Li10CuAgO8 (C2/m)

This crystal was built from Li5CuO4 (C2/m; itself a constructed crystal) by replacing 50% of the Cu by Ag in an ordered pattern.

Structure relaxed by HSE06 in the program VASP. Also run on that structure: G0W0@r2SCAN (VASP). Relaxed separately: r2SCAN (VASP).

Computing times, on virtual CPUs of a shared Intel Xeon server
Method | k-points | One run
HSE06 (VASP) | 3×2×2 | not given
r2SCAN (VASP) | 4×3×3 | not given
TASK (VASP) | 4×3×3 | not given
mBJ (VASP) | 4×3×3 | not given
N12-SX (VASP) | 3×2×2 | not given
G0W0@r2SCAN (VASP) | 3×2×2 | not given
evGW@r2SCAN (VASP) | 3×2×2 | not given
G0W0+BSE (VASP) | 6×4×4 | not given
PBEsol+DMFT (w2dynamics) | 8×6×6 | 14 min on 8 CPUs
One run is the wall time to compute the 20-atom cell from scratch, at fixed geometry with those k-points, plus any analysis of its bands, orbitals and charges, which differs between methods. Semilocal runs correct the energies, forces and stresses of HSE06 (VASP) for a coarse k-mesh, and a single run's time leaves them out. The time of a method with +BSE in its name includes its semilocal bands and screening, but not the run whose gap it borrows. DMFT's k-points and times are for primitive cells, which can have fewer atoms, and one run covers its bands and all the iterations of its loop.

The G0W0@r2SCAN gap is rough, as its basis and k-mesh aren't fully converged. Optical values are for the mean permittivity over polarisations, from direct transitions, broadened by 0.1 eV or more, and lack excitons, local fields and phonons. They have a k-mesh of their own (8×6×6), which can leave them a few per cent off. For G0W0@r2SCAN they come from the transitions of r2SCAN, all moved by the difference between the direct gaps, which can jump by a few tenths of an eV where that gap changes its k-point or its bands. For HSE06 they come from its own bands, often on a coarser mesh. The onset of absorption is not the band gap. In tests on known crystals, it was typically 23% too low in PBEsol and 8% too low in r2SCAN, but 9% too high with the hybrid HSE06. In tests on transparent crystals, the index at 589 nm was typically 11% too high in PBEsol and 6% too high in r2SCAN, and 3 or 4% off with the hybrid HSE06. The HSE06 k-mesh is coarse, which can put its gap about 0.1 eV off.

Monoclinic, C2/m (No. 12), with a = 9.316 Å, b = 9.340 Å, c = 4.636 Å, β = 105.1°
Li 4i (0.247, 0, 0.254), 8j (0.250, 0.282, 0.251), 4g (0, 0.206, 0), 4h (0, 0.284, 1/2)
O 8j (0.375, 0.148, 0.119), 8j (0.118, 0.138, 0.389)
Ag 2b (0, 1/2, 0)
Cu 2c (0, 0, 1/2)

At 0 K, PBEsol in the program VASP finds no imaginary vibration at the zone centre. Its HSE06 energy of mixing from Li5CuO4 and Li5AgO4 in the C2/m structure is +3 meV/atom.

Property | HSE06 | G0W0@r2SCAN | r2SCAN
Band gap (eV) | 2.81 | 3.56 | 1.44
Formation energy (eV/atom) | −1.562 | n/a | −1.717
Volume per atom (Å³) | 9.74 | n/a | 9.71
Onset of strong absorption (10 per μm), in eV | 3.29 | 3.96 | 2.10
Reflectance at 589 nm (%) | 11.5 | 10.7 | 23.2
Refractive index at 589 nm | 2.03 | 1.97 | 2.77

In HSE06 the gap is indirect; the conduction edge is mainly Cu d and O p. In Quantum ESPRESSO, PBEsol gives a band gap of 1.21 eV (while in VASP it gives 1.11 eV). evGW@r2SCAN tends to overestimate gaps. The self-consistent evGW@r2SCAN in the program VASP gives a band gap of 4.68 eV. Dynamical mean-field theory (PBEsol+DMFT in w2dynamics; U = 9.4 eV and J = 0.98 eV on Cu d; a static U of 8 eV on O p) describes the paramagnet at 600 K. Such results depend on U and J, and a gap is typically 0.6 eV off. The paramagnet is an insulator, whose states are 6% Cu d just below the gap and 32% just above. It has a gap of about 1.9 eV and no large unscreened d moment. Excitons were added by the Bethe-Salpeter equation (G0W0+BSE, in VASP), on r2SCAN bands moved rigidly to the gap of G0W0@r2SCAN. A supercell's folded zone can make an indirect gap and its exciton count as direct. In tests, such excitons' binding energies lay 10 to 90% above those of published calculations. The ions are held still. In a polar crystal their screening weakens the real binding, at times severalfold if it is well under 1 eV. In G0W0+BSE, the lowest direct exciton's binding energy is 2.40 eV. The binding energy counts from the smallest direct gap, and that exciton is dark or weak.